Relaxed surfaces of TaCoNi2 (Amm2)

Miller indices refer to the conventional cell with roughly a = 4.1 Å, b = 5.2 Å, c = 8.8 Å. A slab's termination, or an adsorbate's site, needn't be the most stable one. Unless it was free, the lattice is the bulk crystal's, which may come from another functional.

A (100) slab (8 Co, 16 Ni and 8 Ta atoms), relaxed in RPBE with the first 16 atoms held:
32
Lattice="5.2015 0 0 -2.5284 4.5456 0 0 0 29.6654" pbc="T T F"
Co -1.256 2.302 6.247
Ni 1.305 2.292 6.197
Co 0.051 4.524 6.247
Ta 5.185 0.009 6.277
Ni 1.313 0.822 8.303
Ni 3.829 0.807 8.305
Ni 2.592 2.999 8.303
Ta -0.021 3.071 8.281
Ta 5.2 0.001 10.419
Co 2.583 0.081 10.419
Co 3.858 2.249 10.419
Ni 1.34 2.271 10.419
Ni 1.318 0.825 12.528
Ni 3.83 0.807 12.528
Ni 2.593 2.993 12.528
Ta -0.029 3.076 12.528
Ta 5.199 0.002 14.639
Co 2.583 0.083 14.636
Co 3.856 2.248 14.636
Ni 1.343 2.269 14.634
Ni 1.312 0.82 16.747
Ni 3.83 0.806 16.747
Ni 2.594 3 16.747
Ta -0.026 3.074 16.726
Co 2.578 0.07 18.844
Ni 1.352 2.264 18.838
Co 3.865 2.259 18.844
Ta 5.183 0.011 18.928
Ta -0.036 3.08 20.76
Ni 1.238 0.79 20.985
Ni 3.873 0.781 20.967
Ni 2.584 3.08 20.985

A (100) slab with N added as an adsorbate (24 Co, 1 N, 48 Ni and 24 Ta atoms), relaxed in RPBE with the first 48 atoms held:
97
Lattice="-7.7299 4.5456 0 -0.1446 -9.0911 0 0 0 29.6654" pbc="T T F"
Ni -2.762 -6.011 6.178
Ni -6.637 -3.755 6.178
Ni -4 -3.765 6.196
Ni -1.436 -3.755 6.178
Ni -5.291 -1.465 6.178
Ni -0.089 -1.465 6.178
Ni -6.529 0.781 6.196
Ni -3.964 0.79 6.178
Ni -1.327 0.781 6.196
Ta -0.182 -6.011 6.4
Ta -2.71 -1.465 6.4
Ta -5.239 3.081 6.4
Ta -2.691 -4.535 8.237
Ta -5.219 0.01 8.237
Ta -0.018 0.01 8.237
Co -1.483 -6.833 8.315
Co -5.297 -4.474 8.315
Co -0.096 -4.474 8.315
Ni -6.522 -2.282 8.321
Co -4.011 -2.287 8.315
Ni -1.321 -2.282 8.321
Co -2.624 0.071 8.315
Co -6.539 2.259 8.315
Ni -3.849 2.263 8.321
Ni -2.753 -6.098 10.419
Ta -0.174 -6.015 10.419
Ni -6.557 -3.721 10.419
Ni -4.045 -3.739 10.419
Ni -1.355 -3.721 10.419
Ni -5.282 -1.552 10.419
Ni -0.08 -1.552 10.419
Ta -2.702 -1.47 10.419
Ni -6.573 0.807 10.419
Ni -3.884 0.825 10.419
Ni -1.372 0.807 10.419
Ta -5.231 3.076 10.419
Co -1.488 -6.842 12.528
Co -5.292 -4.465 12.528
Ta -2.675 -4.545 12.528
Co -0.09 -4.465 12.528
Ni -6.535 -2.275 12.528
Co -4.017 -2.296 12.528
Ni -1.333 -2.275 12.528
Ta -5.203 0.001 12.528
Ta -0.002 0.001 12.528
Co -2.619 0.081 12.528
Co -6.545 2.249 12.528
Ni -3.862 2.271 12.528
Ni -1.516 -8.282 14.635
Ni -2.753 -6.094 14.64
Ta -0.176 -6.014 14.642
Ni -6.559 -3.72 14.632
Ni -4.043 -3.74 14.634
Ni -1.359 -3.723 14.64
Ni -5.283 -1.551 14.632
Ni -0.082 -1.553 14.635
Ta -2.702 -1.47 14.64
Ni -6.575 0.806 14.635
Ni -3.884 0.826 14.635
Ta -5.231 3.076 14.64
Ni -3.998 -6.819 16.744
Co -5.297 -4.463 16.728
Ni -6.533 -2.276 16.74
Co -4.021 -2.293 16.728
Ni -1.33 -2.283 16.744
Ta -5.204 0.008 16.75
Ta -0.008 -0.001 16.75
Co -2.616 0.086 16.736
Co -6.548 2.245 16.736
Co -1.486 -6.842 16.753
Ta -2.678 -4.543 16.774
Co -0.089 -4.467 16.753
Ni -6.569 -3.729 18.843
Ni -4.075 -3.721 18.842
Ni -5.28 -1.538 18.843
Ni -1.516 -8.264 18.863
Ni -2.744 -6.057 18.898
Ta -0.151 -6.029 18.857
Ni -1.386 -3.749 18.898
Ni -0.09 -1.562 18.858
Ta -2.694 -1.471 18.863
Ni -6.591 0.797 18.863
Ni -3.88 0.838 18.858
Ta -5.225 3.069 18.863
Co -5.35 -4.582 20.919
Ni -6.512 -2.288 20.921
Co -3.942 -2.189 20.919
Ta -5.208 0.024 20.884
Co -2.611 -0.002 20.904
Ta -0.024 -0.006 20.884
Co -6.469 2.283 20.904
Co -1.409 -6.839 21.009
Ta -2.808 -4.466 20.988
Ni -1.385 -2.227 20.954
Co -7.784 0.01 21.009
Ni -3.928 2.293 20.954
N -1.308 -5.348 21.989

A (100) slab with N added as an adsorbate (24 Co, 1 N, 48 Ni and 24 Ta atoms), relaxed in RPBE with the first 48 atoms held:
97
Lattice="-7.7299 4.5456 0 -0.1446 -9.0911 0 0 0 29.6654" pbc="T T F"
Ni -2.762 -6.011 6.178
Ni -6.637 -3.755 6.178
Ni -4 -3.765 6.196
Ni -1.436 -3.755 6.178
Ni -5.291 -1.465 6.178
Ni -0.089 -1.465 6.178
Ni -6.529 0.781 6.196
Ni -3.964 0.79 6.178
Ni -1.327 0.781 6.196
Ta -0.182 -6.011 6.4
Ta -2.71 -1.465 6.4
Ta -5.239 3.081 6.4
Ta -2.691 -4.535 8.237
Ta -5.219 0.01 8.237
Ta -0.018 0.01 8.237
Co -1.483 -6.833 8.315
Co -5.297 -4.474 8.315
Co -0.096 -4.474 8.315
Ni -6.522 -2.282 8.321
Co -4.011 -2.287 8.315
Ni -1.321 -2.282 8.321
Co -2.624 0.071 8.315
Co -6.539 2.259 8.315
Ni -3.849 2.263 8.321
Ni -2.753 -6.098 10.419
Ta -0.174 -6.015 10.419
Ni -6.557 -3.721 10.419
Ni -4.045 -3.739 10.419
Ni -1.355 -3.721 10.419
Ni -5.282 -1.552 10.419
Ni -0.08 -1.552 10.419
Ta -2.702 -1.47 10.419
Ni -6.573 0.807 10.419
Ni -3.884 0.825 10.419
Ni -1.372 0.807 10.419
Ta -5.231 3.076 10.419
Co -1.488 -6.842 12.528
Co -5.292 -4.465 12.528
Ta -2.675 -4.545 12.528
Co -0.09 -4.465 12.528
Ni -6.535 -2.275 12.528
Co -4.017 -2.296 12.528
Ni -1.333 -2.275 12.528
Ta -5.203 0.001 12.528
Ta -0.002 0.001 12.528
Co -2.619 0.081 12.528
Co -6.545 2.249 12.528
Ni -3.862 2.271 12.528
Ni -2.753 -6.097 14.634
Ta -5.375 -6.013 14.639
Ta -0.174 -6.015 14.643
Ni -6.557 -3.718 14.638
Ni -4.044 -3.74 14.637
Ni -1.356 -3.721 14.634
Ni -5.284 -1.553 14.638
Ta -2.704 -1.471 14.639
Ni -0.08 -1.549 14.633
Ni -6.573 0.807 14.633
Ni -3.887 0.823 14.633
Ni -1.372 0.806 14.633
Co -1.489 -6.845 16.735
Co -5.291 -4.464 16.745
Co -0.088 -4.462 16.735
Co -4.017 -2.297 16.745
Ni -1.326 -2.276 16.735
Co -2.622 0.08 16.733
Co -6.546 2.253 16.733
Ni -3.857 2.265 16.735
Ta -0.144 -9.084 16.752
Ta -2.675 -4.544 16.758
Ni -6.527 -2.279 16.765
Ta -5.208 -0.004 16.752
Ni -0.086 -1.532 18.846
Ni -6.582 0.823 18.846
Ni -3.904 0.82 18.846
Ni -1.39 0.807 18.846
Ni -2.76 -6.097 18.863
Ta -0.174 -6.015 18.872
Ni -4.008 -3.761 18.868
Ni -6.544 -3.738 18.886
Ni -1.36 -3.716 18.863
Ni -5.26 -1.555 18.886
Ta -2.685 -1.479 18.854
Ta -5.214 3.065 18.854
Co -1.409 -6.806 20.915
Co -0.083 -4.551 20.915
Ni -1.347 -2.229 20.931
Co -2.673 -0.031 20.883
Ta -0.079 0.037 20.892
Ta -5.272 0.051 20.892
Ni -3.908 2.261 20.931
Co -6.474 2.351 20.883
Ta -2.597 -4.59 20.955
Co -5.401 -4.529 21.042
Ni -6.63 -2.219 20.958
Co -4.013 -2.169 21.042
N -4.099 -3.707 21.93

A (100) slab with NH added as an adsorbate (24 Co, 1 H, 1 N, 48 Ni and 24 Ta atoms), relaxed in RPBE with the first 48 atoms held:
98
Lattice="-7.7299 4.5456 0 -0.1446 -9.0911 0 0 0 29.6654" pbc="T T F"
Ni -2.762 -6.011 6.178
Ni -6.637 -3.755 6.178
Ni -4 -3.765 6.196
Ni -1.436 -3.755 6.178
Ni -5.291 -1.465 6.178
Ni -0.089 -1.465 6.178
Ni -6.529 0.781 6.196
Ni -3.964 0.79 6.178
Ni -1.327 0.781 6.196
Ta -0.182 -6.011 6.4
Ta -2.71 -1.465 6.4
Ta -5.239 3.081 6.4
Ta -2.691 -4.535 8.237
Ta -5.219 0.01 8.237
Ta -0.018 0.01 8.237
Co -1.483 -6.833 8.315
Co -5.297 -4.474 8.315
Co -0.096 -4.474 8.315
Ni -6.522 -2.282 8.321
Co -4.011 -2.287 8.315
Ni -1.321 -2.282 8.321
Co -2.624 0.071 8.315
Co -6.539 2.259 8.315
Ni -3.849 2.263 8.321
Ni -2.753 -6.098 10.419
Ta -0.174 -6.015 10.419
Ni -6.557 -3.721 10.419
Ni -4.045 -3.739 10.419
Ni -1.355 -3.721 10.419
Ni -5.282 -1.552 10.419
Ni -0.08 -1.552 10.419
Ta -2.702 -1.47 10.419
Ni -6.573 0.807 10.419
Ni -3.884 0.825 10.419
Ni -1.372 0.807 10.419
Ta -5.231 3.076 10.419
Co -1.488 -6.842 12.528
Co -5.292 -4.465 12.528
Ta -2.675 -4.545 12.528
Co -0.09 -4.465 12.528
Ni -6.535 -2.275 12.528
Co -4.017 -2.296 12.528
Ni -1.333 -2.275 12.528
Ta -5.203 0.001 12.528
Ta -0.002 0.001 12.528
Co -2.619 0.081 12.528
Co -6.545 2.249 12.528
Ni -3.862 2.271 12.528
Ni -2.754 -6.097 14.632
Ta -0.172 -6.015 14.642
Ni -6.56 -3.722 14.639
Ni -4.046 -3.74 14.634
Ni -1.355 -3.72 14.635
Ni -5.282 -1.553 14.635
Ta -2.702 -1.471 14.642
Ni -0.08 -1.549 14.639
Ni -6.573 0.808 14.634
Ni -3.885 0.825 14.632
Ni -1.371 0.806 14.632
Ta -5.232 3.077 14.643
Co -1.489 -6.839 16.727
Co -5.29 -4.464 16.746
Co -0.085 -4.46 16.737
Ni -6.53 -2.281 16.743
Co -4.018 -2.303 16.737
Ni -1.325 -2.275 16.743
Co -2.621 0.082 16.727
Co -6.545 2.247 16.746
Ni -3.856 2.268 16.736
Ta -2.675 -4.54 16.751
Ta -5.207 -0.001 16.751
Ta -0.006 0.004 16.772
Ni -2.746 -6.089 18.847
Ni -3.887 0.815 18.847
Ni -1.396 0.821 18.837
Ta -0.161 -6.022 18.871
Ni -6.58 -3.746 18.884
Ni -4.061 -3.749 18.864
Ni -1.35 -3.716 18.855
Ni -5.282 -1.559 18.855
Ta -2.69 -1.477 18.87
Ni -0.069 -1.52 18.884
Ni -6.572 0.826 18.864
Ta -5.204 3.061 18.864
Co -1.392 -6.773 20.913
Co -0.085 -4.553 20.901
Ta -2.685 -4.531 20.886
Co -3.937 -2.258 20.901
Ni -1.385 -2.263 20.947
Ni -6.57 -2.234 20.948
Ta -5.22 0.004 20.886
Co -2.632 -0.036 20.913
Ni -3.831 2.253 20.929
Co -5.247 -4.569 20.966
Ta -0.052 0.031 20.989
Co -6.431 2.262 20.966
N -6.377 3.75 22.203
H -6.09 3.582 23.168

A (100) slab with NH added as an adsorbate (24 Co, 1 H, 1 N, 48 Ni and 24 Ta atoms), relaxed in RPBE with the first 48 atoms held:
98
Lattice="-7.7299 4.5456 0 -0.1446 -9.0911 0 0 0 29.6654" pbc="T T F"
Ni -2.762 -6.011 6.178
Ni -6.637 -3.755 6.178
Ni -4 -3.765 6.196
Ni -1.436 -3.755 6.178
Ni -5.291 -1.465 6.178
Ni -0.089 -1.465 6.178
Ni -6.529 0.781 6.196
Ni -3.964 0.79 6.178
Ni -1.327 0.781 6.196
Ta -0.182 -6.011 6.4
Ta -2.71 -1.465 6.4
Ta -5.239 3.081 6.4
Ta -2.691 -4.535 8.237
Ta -5.219 0.01 8.237
Ta -0.018 0.01 8.237
Co -1.483 -6.833 8.315
Co -5.297 -4.474 8.315
Co -0.096 -4.474 8.315
Ni -6.522 -2.282 8.321
Co -4.011 -2.287 8.315
Ni -1.321 -2.282 8.321
Co -2.624 0.071 8.315
Co -6.539 2.259 8.315
Ni -3.849 2.263 8.321
Ni -2.753 -6.098 10.419
Ta -0.174 -6.015 10.419
Ni -6.557 -3.721 10.419
Ni -4.045 -3.739 10.419
Ni -1.355 -3.721 10.419
Ni -5.282 -1.552 10.419
Ni -0.08 -1.552 10.419
Ta -2.702 -1.47 10.419
Ni -6.573 0.807 10.419
Ni -3.884 0.825 10.419
Ni -1.372 0.807 10.419
Ta -5.231 3.076 10.419
Co -1.488 -6.842 12.528
Co -5.292 -4.465 12.528
Ta -2.675 -4.545 12.528
Co -0.09 -4.465 12.528
Ni -6.535 -2.275 12.528
Co -4.017 -2.296 12.528
Ni -1.333 -2.275 12.528
Ta -5.203 0.001 12.528
Ta -0.002 0.001 12.528
Co -2.619 0.081 12.528
Co -6.545 2.249 12.528
Ni -3.862 2.271 12.528
Ni -2.753 -6.098 14.633
Ta -5.375 -6.014 14.64
Ta -0.173 -6.015 14.643
Ni -6.557 -3.719 14.637
Ni -4.044 -3.739 14.636
Ni -1.355 -3.721 14.633
Ni -5.284 -1.554 14.637
Ta -2.704 -1.471 14.64
Ni -0.08 -1.55 14.633
Ni -6.572 0.807 14.633
Ni -3.886 0.823 14.633
Ni -1.372 0.805 14.633
Co -1.489 -6.847 16.733
Co -5.29 -4.463 16.741
Co -0.086 -4.462 16.733
Co -4.017 -2.299 16.741
Ni -1.326 -2.275 16.733
Co -2.619 0.08 16.735
Co -6.544 2.25 16.735
Ni -3.857 2.265 16.734
Ta -7.872 -4.54 16.752
Ta -2.673 -4.546 16.756
Ni -6.528 -2.279 16.761
Ta -5.205 -0.004 16.752
Ni -2.761 -6.104 18.849
Ni -1.354 -3.711 18.849
Ni -0.082 -1.537 18.847
Ni -3.898 0.819 18.847
Ta -5.359 -6.022 18.862
Ta -0.179 -6.012 18.873
Ni -4.01 -3.759 18.866
Ni -6.537 -3.731 18.882
Ni -5.263 -1.565 18.882
Ta -2.688 -1.481 18.862
Ni -6.579 0.816 18.85
Ni -1.383 0.808 18.85
Co -1.426 -6.788 20.911
Ta -2.637 -4.567 20.946
Co -0.107 -4.545 20.911
Ni -1.348 -2.229 20.93
Ta -5.25 0.03 20.889
Co -2.673 -0.04 20.886
Ta -0.05 0.028 20.889
Ni -3.91 2.262 20.929
Co -6.466 2.356 20.887
Co -5.373 -4.493 21.007
Ni -6.636 -2.215 20.955
Co -4.032 -2.212 21.007
N -4.035 -3.744 22.162
H -4.253 -3.615 23.153
